Relaxed structures: I41md NbAs(101) on Pbcn AlTaO4(010)

3 cells of NbAs(101) on 3 of AlTaO4(010), with [11-1] along [10-1]; the film is strained by +3.0% and −2.4% in the plane and +0.3% along its normal. The learned potential PET-MAD placed the film on the substrate, for up to three pairs of terminations. DFT then relaxed up to 6 Å on each side of the interface, with the rest of the substrate held and the rest of the film rigid, and the same atoms of each slab alone.

The interface (24 Al, 24 As, 24 Nb, 96 O and 24 Ta atoms), relaxed in r2SCAN+rVV10:
192
Lattice="4.4625 4.7488 0 -8.925 4.7488 0 0 0 50.4" pbc="T T F"
O -1.179 2.503 7.455
O -7.744 4.622 7.454
O -3.282 4.622 7.454
O 1.18 4.622 7.454
O -5.641 7.251 7.455
O -1.179 7.251 7.455
Al 0 1.188 7.816
Al -4.462 5.936 7.816
Al 0 5.936 7.816
Ta -6.694 3.562 8.636
Ta -2.231 3.562 8.636
Ta 2.231 3.562 8.636
O -3.498 2.085 8.995
O 0.964 2.085 8.995
O -5.427 5.04 8.996
O -0.965 5.04 8.996
O 3.498 5.04 8.996
O -3.498 6.834 8.995
O -1.238 2.721 10.374
O -7.687 4.404 10.374
O -3.224 4.404 10.374
O 1.238 4.404 10.374
O -5.701 7.47 10.374
O -1.238 7.47 10.374
Ta -0.001 1.187 10.675
Ta -4.463 5.936 10.675
Ta -0.001 5.936 10.675
Al -6.694 3.561 11.742
Al -2.232 3.561 11.742
Al 2.231 3.561 11.742
O -3.273 2.017 11.88
O 1.19 2.018 11.88
O -5.65 5.104 11.882
O -1.188 5.104 11.882
O 3.275 5.104 11.882
O -3.273 6.766 11.88
Al -2.231 1.187 13.247
O -1.193 2.737 13.16
O -7.732 4.386 13.16
O -3.27 4.386 13.16
O 1.193 4.386 13.16
Al -6.694 5.936 13.247
Al -2.231 5.936 13.247
O -5.655 7.486 13.16
O -1.193 7.486 13.16
Ta -4.463 3.562 14.411
Ta 0 3.562 14.411
Ta -4.463 8.31 14.411
O -3.242 1.987 14.625
O 1.221 1.987 14.625
O -5.683 5.136 14.625
O -1.221 5.136 14.625
O 3.242 5.136 14.625
O -3.242 6.736 14.625
O -1.01 2.762 16.038
O -7.915 4.362 16.038
O -3.452 4.362 16.038
O 1.01 4.362 16.038
O -5.473 7.51 16.038
O -1.01 7.51 16.038
Ta -2.231 1.187 16.252
Ta -6.694 5.936 16.252
Ta -2.231 5.936 16.252
Al -4.463 3.562 17.416
Al 0 3.562 17.416
Al -4.463 8.31 17.416
O -3.424 2.011 17.503
O 1.039 2.011 17.503
O -5.501 5.112 17.503
O -1.039 5.112 17.503
O 3.424 5.112 17.503
O -3.424 6.76 17.503
O -1.039 2.737 18.789
O -7.886 4.386 18.789
O -3.424 4.386 18.789
O 1.039 4.386 18.789
O -5.501 7.486 18.789
O -1.039 7.486 18.789
Al 0 1.187 18.877
Al -4.463 5.936 18.877
Al 0 5.936 18.877
Ta -6.694 3.562 20.04
Ta -2.231 3.562 20.04
Ta 2.231 3.562 20.04
O -3.452 1.987 20.254
O 1.01 1.987 20.254
O -5.473 5.136 20.254
O -1.01 5.136 20.254
O 3.452 5.136 20.254
O -3.452 6.736 20.254
O -1.221 2.762 21.668
O -7.704 4.362 21.668
O -3.242 4.362 21.668
O 1.221 4.362 21.668
O -5.683 7.51 21.668
O -1.221 7.51 21.668
Ta 0 1.187 21.882
Ta -4.463 5.936 21.882
Ta 0 5.936 21.882
Al -6.694 3.562 23.045
Al -2.231 3.562 23.045
Al 2.231 3.562 23.045
O -3.27 2.011 23.133
O 1.193 2.011 23.133
O -5.655 5.112 23.133
O -1.193 5.112 23.133
O 3.27 5.112 23.133
O -3.27 6.76 23.133
O -1.184 2.724 24.41
O -7.75 4.383 24.427
O -3.263 4.39 24.408
O 1.18 4.393 24.41
O -5.658 7.494 24.434
O -1.183 7.486 24.402
Al -6.701 5.946 24.515
Al -2.224 5.933 24.525
Al 2.229 5.933 24.529
Ta -4.468 3.568 25.636
Ta -0.022 3.584 25.644
Ta -4.44 8.294 25.685
O -3.22 2.018 25.909
O 1.229 2.007 25.89
O -5.697 5.122 25.862
O -1.227 5.115 25.889
O 3.194 5.098 25.923
O -3.22 6.759 25.879
O -0.918 7.438 27.231
O -0.992 2.695 27.286
O -8.057 4.439 27.294
O 0.973 4.413 27.313
O -3.559 4.49 27.335
O -5.312 7.357 27.433
Ta -6.707 5.926 27.522
Ta 2.23 5.91 27.55
Ta -2.249 5.99 27.61
Al -4.499 3.557 28.558
Al -0.054 3.56 28.576
O 1.2 2.219 28.663
O -1.128 5.035 28.682
Al -4.406 8.308 28.705
O -5.938 4.702 28.796
O -3.33 2.121 28.855
O 3.28 4.997 28.907
O -2.993 7.148 28.947
As -1.041 3.025 30.775
Nb -6.546 3.702 30.841
As -4.028 4.722 30.756
Nb -0.673 0.436 31.039
Nb -3.512 2.201 31.041
As -7.198 6.164 31.004
Nb -4.913 6.843 31.934
Nb 1.069 3.636 32.048
Nb -1.865 5.191 31.985
As -0.776 7.379 32.909
As 2.217 5.773 33.007
As -3.707 8.902 32.963
As -0.636 4.03 33.943
As -3.597 5.612 33.868
As -6.554 7.193 33.941
Nb -0.049 1.511 34.386
Nb -3.046 3.102 34.377
Nb -6.001 4.674 34.378
Nb 1.561 4.546 35.246
Nb -1.42 6.14 35.222
Nb -4.374 7.702 35.236
As -1.753 1.915 36.328
As -4.728 3.498 36.328
As -7.703 5.081 36.328
As 2.829 3.34 37.177
As -0.146 4.923 37.177
As -3.121 6.505 37.177
Nb 0.426 2.419 37.708
Nb -2.549 4.002 37.708
Nb -5.524 5.584 37.708
Nb 2.033 5.423 38.564
Nb -0.942 7.005 38.564
Nb -3.916 8.588 38.564
As -1.275 2.808 39.616
As -4.25 4.391 39.616
As -7.225 5.974 39.616
As 3.299 4.217 40.562
As 0.324 5.8 40.562
As -2.651 7.383 40.562
Nb 0.873 3.254 41.069
Nb -2.102 4.837 41.069
Nb -5.077 6.42 41.069
Nb -1.886 1.685 41.761
Nb -4.861 3.268 41.761
Nb -7.836 4.851 41.761
As -0.874 3.579 43.047
As -3.849 5.162 43.047
As -6.824 6.745 43.047

The strained slab of I41md NbAs(101) alone (24 As and 24 Nb atoms), relaxed in r2SCAN+rVV10:
48
Lattice="4.4625 4.7488 0 -8.925 4.7488 0 0 0 25.6" pbc="T T F"
As -1.131 3.209 6.589
As -4.106 4.792 6.589
As -7.081 6.375 6.588
Nb -0.523 0.769 7.181
Nb -3.498 2.352 7.181
Nb -6.473 3.936 7.181
Nb 1.043 3.703 7.915
Nb -1.932 5.286 7.915
Nb -4.907 6.869 7.915
As 2.188 5.813 9.016
As -0.787 7.396 9.016
As -3.762 8.978 9.016
As 2.31 2.497 9.859
As -0.665 4.08 9.859
As -3.64 5.663 9.859
Nb -0.096 1.568 10.381
Nb -3.071 3.151 10.381
Nb -6.046 4.734 10.381
Nb 1.515 4.583 11.227
Nb -1.46 6.166 11.227
Nb -4.435 7.749 11.227
As -1.804 1.948 12.327
As -4.779 3.531 12.327
As -7.754 5.114 12.327
As 2.779 3.372 13.175
As -0.196 4.955 13.175
As -3.171 6.538 13.175
Nb 0.376 2.451 13.706
Nb -2.599 4.034 13.706
Nb -5.574 5.617 13.706
Nb 1.983 5.455 14.563
Nb -0.992 7.038 14.563
Nb -3.967 8.621 14.563
As -1.326 2.841 15.614
As -4.301 4.423 15.614
As -7.276 6.006 15.614
As 3.248 4.25 16.56
As 0.273 5.833 16.56
As -2.702 7.416 16.56
Nb 0.822 3.287 17.067
Nb -2.153 4.87 17.067
Nb -5.128 6.453 17.067
Nb -1.936 1.718 17.76
Nb -4.911 3.301 17.76
Nb -7.886 4.884 17.76
As -0.925 3.612 19.045
As -3.9 5.195 19.045
As -6.875 6.778 19.045

The interface (24 Al, 24 As, 24 Nb, 96 O and 24 Ta atoms), relaxed in r2SCAN+rVV10:
192
Lattice="4.4625 4.7488 0 -8.925 4.7488 0 0 0 50.4" pbc="T T F"
O -1.179 2.503 7.586
O -7.744 4.622 7.585
O -3.282 4.622 7.585
O 1.18 4.622 7.585
O -5.641 7.251 7.586
O -1.179 7.251 7.586
Al 0 1.188 7.947
Al -4.462 5.936 7.947
Al 0 5.936 7.947
Ta -6.694 3.562 8.768
Ta -2.231 3.562 8.768
Ta 2.231 3.562 8.768
O -3.498 2.085 9.127
O 0.964 2.085 9.127
O -5.427 5.04 9.127
O -0.965 5.04 9.127
O 3.498 5.04 9.127
O -3.498 6.834 9.127
O -1.238 2.721 10.505
O -7.687 4.404 10.506
O -3.224 4.404 10.506
O 1.238 4.404 10.506
O -5.701 7.47 10.505
O -1.238 7.47 10.505
Ta -0.001 1.187 10.807
Ta -4.463 5.936 10.807
Ta -0.001 5.936 10.807
Al -6.694 3.561 11.873
Al -2.232 3.561 11.873
Al 2.231 3.561 11.873
O -3.273 2.017 12.012
O 1.19 2.018 12.012
O -5.65 5.104 12.013
O -1.188 5.104 12.013
O 3.275 5.104 12.013
O -3.273 6.766 12.012
O -1.193 2.737 13.291
O -7.732 4.386 13.291
O -3.27 4.386 13.291
O 1.193 4.386 13.291
O -5.655 7.486 13.291
O -1.193 7.486 13.291
Al -2.231 1.187 13.379
Al -6.694 5.936 13.379
Al -2.231 5.936 13.379
Ta -4.463 3.562 14.542
Ta 0 3.562 14.542
Ta -4.463 8.31 14.542
O -3.242 1.987 14.756
O 1.221 1.987 14.756
O -5.683 5.136 14.756
O -1.221 5.136 14.756
O 3.242 5.136 14.756
O -3.242 6.736 14.756
O -1.01 2.762 16.17
O -7.915 4.362 16.17
O -3.452 4.362 16.17
O 1.01 4.362 16.17
O -5.473 7.51 16.17
O -1.01 7.51 16.17
Ta -2.231 1.187 16.384
Ta -6.694 5.936 16.384
Ta -2.231 5.936 16.384
Al -4.463 3.562 17.547
Al 0 3.562 17.547
Al -4.463 8.31 17.547
O -3.424 2.011 17.635
O 1.039 2.011 17.635
O -5.501 5.112 17.635
O -1.039 5.112 17.635
O 3.424 5.112 17.635
O -3.424 6.76 17.635
O -1.039 2.737 18.92
O -7.886 4.386 18.92
O -3.424 4.386 18.92
O 1.039 4.386 18.92
O -5.501 7.486 18.92
O -1.039 7.486 18.92
Al 0 1.187 19.008
Al -4.463 5.936 19.008
Al 0 5.936 19.008
Ta -6.694 3.562 20.172
Ta -2.231 3.562 20.172
Ta 2.231 3.562 20.172
O -3.452 1.987 20.386
O 1.01 1.987 20.386
O -5.473 5.136 20.386
O -1.01 5.136 20.386
O 3.452 5.136 20.386
O -3.452 6.736 20.386
O -1.221 2.762 21.799
O -7.704 4.362 21.799
O -3.242 4.362 21.799
O 1.221 4.362 21.799
O -5.683 7.51 21.799
O -1.221 7.51 21.799
Ta 0 1.187 22.013
Ta -4.463 5.936 22.013
Ta 0 5.936 22.013
Al -6.694 3.562 23.177
Al -2.231 3.562 23.177
Al 2.231 3.562 23.177
O -3.27 2.011 23.264
O 1.193 2.011 23.264
O -5.655 5.112 23.264
O -1.193 5.112 23.264
O 3.27 5.112 23.264
O -3.27 6.76 23.264
O -1.185 2.732 24.546
O -3.274 4.383 24.539
O 1.189 4.384 24.547
O -1.196 7.481 24.543
O -7.74 4.391 24.564
Al 2.234 5.931 24.637
O -5.647 7.493 24.558
Al -6.701 5.945 24.673
Al -2.231 5.934 24.658
Ta -4.503 3.617 25.77
Ta 0.001 3.553 25.783
Ta -4.456 8.302 25.804
O -3.219 2.001 26.025
O 1.254 2.019 26.043
O -5.7 5.134 26.033
O -1.226 5.095 26.008
O 3.233 5.125 26.006
O -3.25 6.758 26.012
O -3.533 4.419 27.4
O -0.978 7.435 27.394
O -0.898 2.659 27.451
O 0.974 4.421 27.466
O -8.017 4.485 27.486
O -5.448 7.523 27.508
Ta -2.269 1.224 27.607
Ta -2.234 5.901 27.713
Ta -6.716 5.992 27.781
Al -4.519 3.556 28.662
Al 0.004 3.576 28.743
O -3.207 2.276 28.782
Al -4.396 8.303 28.777
O -1.216 4.883 28.891
O -5.63 4.963 28.914
O -3.313 6.856 28.874
O 1.163 2.204 29.006
O 3.159 4.941 29.176
As -1.566 0.836 30.946
As -0.367 7.217 30.985
As -3.28 8.801 31.004
As -0.039 3.922 31.554
As -3.058 5.473 31.742
As -5.969 7.104 31.666
Nb -2.497 3.024 32.194
Nb 0.563 1.442 32.289
Nb -5.473 4.61 32.285
Nb 2.104 4.366 33.038
Nb -0.869 5.953 33.062
Nb -3.837 7.537 33.153
As -1.233 1.759 34.165
As -4.194 3.333 34.177
As -7.166 4.919 34.213
As 0.389 4.751 35.037
As -2.574 6.318 35.064
As -5.573 7.916 35.051
Nb 0.943 2.244 35.56
Nb -2.021 3.817 35.56
Nb -4.991 5.414 35.571
Nb 2.574 5.263 36.411
Nb -0.401 6.846 36.411
Nb -3.376 8.429 36.411
As -0.745 2.632 37.513
As -3.72 4.215 37.513
As -6.695 5.798 37.513
As 3.877 4.13 38.371
As 0.902 5.713 38.371
As -2.073 7.296 38.371
Nb 1.467 3.192 38.792
Nb -1.508 4.776 38.792
Nb -4.483 6.358 38.792
Nb -1.405 1.42 39.801
Nb -4.38 3.003 39.801
Nb -7.355 4.585 39.801
As -0.23 3.591 40.645
As -3.205 5.173 40.645
As -6.18 6.756 40.645
As -0.142 0.212 41.885
As -3.117 1.795 41.885
As -6.092 3.378 41.885
Nb 1.834 3.881 42.162
Nb -1.141 5.464 42.162
Nb -4.116 7.047 42.162
Nb -0.745 2.663 42.851
Nb -3.72 4.246 42.851
Nb -6.695 5.829 42.851

The strained slab of I41md NbAs(101) alone (24 As and 24 Nb atoms), relaxed in r2SCAN+rVV10:
48
Lattice="4.4625 4.7488 0 -8.925 4.7488 0 0 0 25.6" pbc="T T F"
As 2.714 5.551 6.844
As -0.262 7.134 6.844
As -3.237 8.717 6.844
As -0.128 3.848 7.663
As -3.103 5.431 7.663
As -6.078 7.013 7.663
Nb 0.45 1.359 8.198
Nb -2.525 2.942 8.198
Nb -5.5 4.525 8.198
Nb 2.059 4.368 8.98
Nb -0.916 5.951 8.98
Nb -3.891 7.534 8.98
As -1.264 1.727 10.142
As -4.239 3.31 10.142
As -7.214 4.893 10.142
As 0.349 4.742 10.988
As -2.626 6.325 10.988
As -5.601 7.908 10.988
Nb 0.915 2.229 11.518
Nb -2.06 3.812 11.518
Nb -5.035 5.395 11.518
Nb 2.525 5.239 12.363
Nb -0.45 6.822 12.363
Nb -3.425 8.404 12.363
As -0.794 2.607 13.465
As -3.769 4.19 13.465
As -6.744 5.773 13.465
As 3.828 4.105 14.323
As 0.853 5.688 14.323
As -2.122 7.271 14.323
Nb 1.418 3.168 14.744
Nb -1.557 4.751 14.744
Nb -4.532 6.334 14.744
Nb -1.454 1.395 15.753
Nb -4.429 2.978 15.753
Nb -7.404 4.561 15.753
As -0.279 3.566 16.597
As -3.254 5.149 16.597
As -6.229 6.732 16.597
As -0.19 0.187 17.837
As -3.165 1.77 17.837
As -6.14 3.353 17.837
Nb 1.785 3.857 18.114
Nb -1.19 5.439 18.114
Nb -4.165 7.022 18.114
Nb -0.794 2.638 18.803
Nb -3.769 4.221 18.803
Nb -6.744 5.804 18.803
